Relaxed surfaces of AgZn2GaS4 (I-42m)

Miller indices refer to the conventional cell with roughly a = 5.6 Å, c = 10.7 Å. A slab's termination, or an adsorbate's site, needn't be the most stable one. Unless it was free, the lattice is the bulk crystal's, which may come from another functional.

A (101) slab with O added as an adsorbate (4 Ag, 4 Ga, 1 O, 16 S and 8 Zn atoms), relaxed in r2SCAN with the first 21 atoms held:
33
Lattice="5.5536 0 0 0 11.9989 0 0 0 24.2459" pbc="T T F"
S 1.64 9.937 6.527
S 4.173 4.255 6.584
Ag 0.021 11.614 6.686
Zn 2.978 2.805 7.687
Zn 0.341 8.437 7.693
S 1.395 6.45 7.784
S 3.897 0.64 7.956
Ga 5.445 4.816 8.297
Ga 2.712 10.702 8.378
S 1.119 2.92 8.938
S 4.028 8.888 8.922
Zn 2.747 6.961 9.598
Zn 5.504 1.042 9.675
S 4.295 5.361 10.224
S 1.423 11.301 10.185
Ag 2.712 3.501 10.796
Ag 5.489 9.357 10.95
S 1.518 7.497 11.521
S 4.2 1.556 11.561
Zn 5.524 5.896 12.148
Zn 2.728 11.816 12.071
S 1.203 3.978 12.841
S 3.959 9.937 12.791
Ga 5.46 2.147 13.388
Ga 2.725 8.071 13.41
S 1.218 0.342 13.776
S 4.132 6.349 13.982
Zn 3.081 4.293 14.102
Zn 0.208 10.313 14.074
S 4.193 2.618 15.176
Ag 3.259 0.323 15.339
S 1.74 9.118 15.295
O 2.853 10.129 15.752

A (101) slab with O added as an adsorbate (4 Ag, 4 Ga, 1 O, 16 S and 8 Zn atoms), relaxed in r2SCAN with the first 21 atoms held:
33
Lattice="5.5536 0 0 0 11.9989 0 0 0 24.2459" pbc="T T F"
S 1.64 9.937 6.527
S 4.173 4.255 6.584
Ag 0.021 11.614 6.686
Zn 2.978 2.805 7.687
Zn 0.341 8.437 7.693
S 1.395 6.45 7.784
S 3.897 0.64 7.956
Ga 5.445 4.816 8.297
Ga 2.712 10.702 8.378
S 1.119 2.92 8.938
S 4.028 8.888 8.922
Zn 2.747 6.961 9.598
Zn 5.504 1.042 9.675
S 4.295 5.361 10.224
S 1.423 11.301 10.185
Ag 2.712 3.501 10.796
Ag 5.489 9.357 10.95
S 1.518 7.497 11.521
S 4.2 1.556 11.561
Zn 5.524 5.896 12.148
Zn 2.728 11.816 12.071
S 1.256 3.967 12.813
S 3.826 9.92 12.862
Ga 5.514 2.159 13.385
Ga 2.653 7.948 13.479
S 1.268 0.301 13.809
S 4.173 6.331 13.961
Zn 3.117 4.328 14.07
O 4.21 10.518 14.343
Zn 0.561 10.242 14.543
Ag 3.374 0.66 15.027
S 4.388 2.827 15.215
S 1.49 8.437 15.276

A (101) slab with O added as an adsorbate (4 Ag, 4 Ga, 1 O, 16 S and 8 Zn atoms), relaxed in r2SCAN with the first 21 atoms held:
33
Lattice="5.5536 0 0 0 11.9989 0 0 0 24.2459" pbc="T T F"
S 1.64 9.937 6.527
S 4.173 4.255 6.584
Ag 0.021 11.614 6.686
Zn 2.978 2.805 7.687
Zn 0.341 8.437 7.693
S 1.395 6.45 7.784
S 3.897 0.64 7.956
Ga 5.445 4.816 8.297
Ga 2.712 10.702 8.378
S 1.119 2.92 8.938
S 4.028 8.888 8.922
Zn 2.747 6.961 9.598
Zn 5.504 1.042 9.675
S 4.295 5.361 10.224
S 1.423 11.301 10.185
Ag 2.712 3.501 10.796
Ag 5.489 9.357 10.95
S 1.518 7.497 11.521
S 4.2 1.556 11.561
Zn 5.524 5.896 12.148
Zn 2.728 11.816 12.071
S 1.188 3.956 12.835
S 3.923 9.95 12.802
Ga 0.02 2.025 13.306
Ga 2.68 8.073 13.44
S 1.275 0.201 13.825
S 4.154 6.41 13.946
Zn 0.237 10.097 14.049
Zn 2.949 4.525 14.183
O 4.973 2.174 15.063
S 1.379 8.587 15.142
Ag 1.968 1.739 15.606
S 3.854 3.16 15.817

A (101) slab with S added as an adsorbate (4 Ag, 4 Ga, 17 S and 8 Zn atoms), relaxed in r2SCAN with the first 21 atoms held:
33
Lattice="5.5536 0 0 0 11.9989 0 0 0 24.2459" pbc="T T F"
S 1.64 9.937 6.527
S 4.173 4.255 6.584
Ag 0.021 11.614 6.686
Zn 2.978 2.805 7.687
Zn 0.341 8.437 7.693
S 1.395 6.45 7.784
S 3.897 0.64 7.956
Ga 5.445 4.816 8.297
Ga 2.712 10.702 8.378
S 1.119 2.92 8.938
S 4.028 8.888 8.922
Zn 2.747 6.961 9.598
Zn 5.504 1.042 9.675
S 4.295 5.361 10.224
S 1.423 11.301 10.185
Ag 2.712 3.501 10.796
Ag 5.489 9.357 10.95
S 1.518 7.497 11.521
S 4.2 1.556 11.561
Zn 5.524 5.896 12.148
Zn 2.728 11.816 12.071
S 4 9.959 12.721
S 1.2 3.982 12.821
Ga 2.788 8.129 13.325
Ga 5.475 2.14 13.401
S 1.154 0.288 13.834
Zn 3.078 4.366 14.042
S 4.143 6.408 13.972
Zn 5.341 10.472 14.55
S 4.203 2.741 15.156
S 1.775 9.074 15.242
Ag 3.232 0.492 15.365
S 3.395 10.16 16.103

A (101) slab with S added as an adsorbate (4 Ag, 4 Ga, 17 S and 8 Zn atoms), relaxed in r2SCAN with the first 21 atoms held:
33
Lattice="5.5536 0 0 0 11.9989 0 0 0 24.2459" pbc="T T F"
S 1.64 9.937 6.527
S 4.173 4.255 6.584
Ag 0.021 11.614 6.686
Zn 2.978 2.805 7.687
Zn 0.341 8.437 7.693
S 1.395 6.45 7.784
S 3.897 0.64 7.956
Ga 5.445 4.816 8.297
Ga 2.712 10.702 8.378
S 1.119 2.92 8.938
S 4.028 8.888 8.922
Zn 2.747 6.961 9.598
Zn 5.504 1.042 9.675
S 4.295 5.361 10.224
S 1.423 11.301 10.185
Ag 2.712 3.501 10.796
Ag 5.489 9.357 10.95
S 1.518 7.497 11.521
S 4.2 1.556 11.561
Zn 5.524 5.896 12.148
Zn 2.728 11.816 12.071
S 1.21 3.954 12.818
S 3.941 9.975 12.819
Ga 0.005 2.056 13.284
Ga 2.683 8.085 13.451
S 1.323 0.334 13.911
Zn 3.052 4.495 14.043
S 4.176 6.417 13.978
Zn 0.284 10.218 14.041
S 4.185 2.699 15.079
S 1.365 8.644 15.119
Ag 1.875 2.086 15.825
S 5.529 3.409 16.495

A (101) slab with S added as an adsorbate (4 Ag, 4 Ga, 17 S and 8 Zn atoms), relaxed in r2SCAN with the first 21 atoms held:
33
Lattice="5.5536 0 0 0 11.9989 0 0 0 24.2459" pbc="T T F"
S 1.64 9.937 6.527
S 4.173 4.255 6.584
Ag 0.021 11.614 6.686
Zn 2.978 2.805 7.687
Zn 0.341 8.437 7.693
S 1.395 6.45 7.784
S 3.897 0.64 7.956
Ga 5.445 4.816 8.297
Ga 2.712 10.702 8.378
S 1.119 2.92 8.938
S 4.028 8.888 8.922
Zn 2.747 6.961 9.598
Zn 5.504 1.042 9.675
S 4.295 5.361 10.224
S 1.423 11.301 10.185
Ag 2.712 3.501 10.796
Ag 5.489 9.357 10.95
S 1.518 7.497 11.521
S 4.2 1.556 11.561
Zn 5.524 5.896 12.148
Zn 2.728 11.816 12.071
S 1.264 3.994 12.818
S 3.87 9.914 12.91
Ga 5.49 2.213 13.348
Ga 2.71 7.961 13.459
S 1.106 0.306 13.711
S 4.212 6.329 13.948
Zn 3.119 4.365 14.08
Zn 5.396 10.434 14.462
Ag 2.819 1.114 15.12
S 4.399 2.86 15.229
S 1.513 7.892 15.36
S 1.157 9.802 16.09

A (101) slab with S added as an adsorbate (4 Ag, 4 Ga, 17 S and 8 Zn atoms), relaxed in r2SCAN with the first 21 atoms held:
33
Lattice="5.5536 0 0 0 11.9989 0 0 0 24.2459" pbc="T T F"
S 1.64 9.937 6.527
S 4.173 4.255 6.584
Ag 0.021 11.614 6.686
Zn 2.978 2.805 7.687
Zn 0.341 8.437 7.693
S 1.395 6.45 7.784
S 3.897 0.64 7.956
Ga 5.445 4.816 8.297
Ga 2.712 10.702 8.378
S 1.119 2.92 8.938
S 4.028 8.888 8.922
Zn 2.747 6.961 9.598
Zn 5.504 1.042 9.675
S 4.295 5.361 10.224
S 1.423 11.301 10.185
Ag 2.712 3.501 10.796
Ag 5.489 9.357 10.95
S 1.518 7.497 11.521
S 4.2 1.556 11.561
Zn 5.524 5.896 12.148
Zn 2.728 11.816 12.071
S 1.228 3.965 12.785
S 3.829 9.927 12.999
Ga 5.476 2.172 13.4
Ga 2.63 7.904 13.48
S 1.293 0.37 13.799
Zn 3.062 4.375 14.043
S 4.175 6.337 13.95
Zn 0.699 10.335 14.656
S 4.006 10.408 15.055
Ag 3.412 0.763 15.186
S 4.367 2.939 15.21
S 1.313 8.305 15.164

A (101) slab (4 Ag, 4 Ga, 16 S and 8 Zn atoms), relaxed in r2SCAN with the first 21 atoms held:
32
Lattice="5.5536 0 0 0 11.9989 0 0 0 24.2459" pbc="T T F"
S 1.64 9.937 6.527
S 4.173 4.255 6.584
Ag 0.021 11.614 6.686
Zn 2.978 2.805 7.687
Zn 0.341 8.437 7.693
S 1.395 6.45 7.784
S 3.897 0.64 7.956
Ga 5.445 4.816 8.297
Ga 2.712 10.702 8.378
S 1.119 2.92 8.938
S 4.028 8.888 8.922
Zn 2.747 6.961 9.598
Zn 5.504 1.042 9.675
S 4.295 5.361 10.224
S 1.423 11.301 10.185
Ag 2.712 3.501 10.796
Ag 5.489 9.357 10.95
S 1.518 7.497 11.521
S 4.2 1.556 11.561
Zn 5.524 5.896 12.148
Zn 2.728 11.816 12.071
S 1.252 3.962 12.828
S 3.899 9.939 12.812
Ga 5.488 2.148 13.373
Ga 2.671 8.041 13.449
S 1.12 0.214 13.792
S 4.173 6.402 13.962
Zn 3.122 4.414 14.051
Zn 0.205 10.049 14.068
Ag 2.783 1.252 15.07
S 4.413 2.917 15.223
S 1.393 8.59 15.162
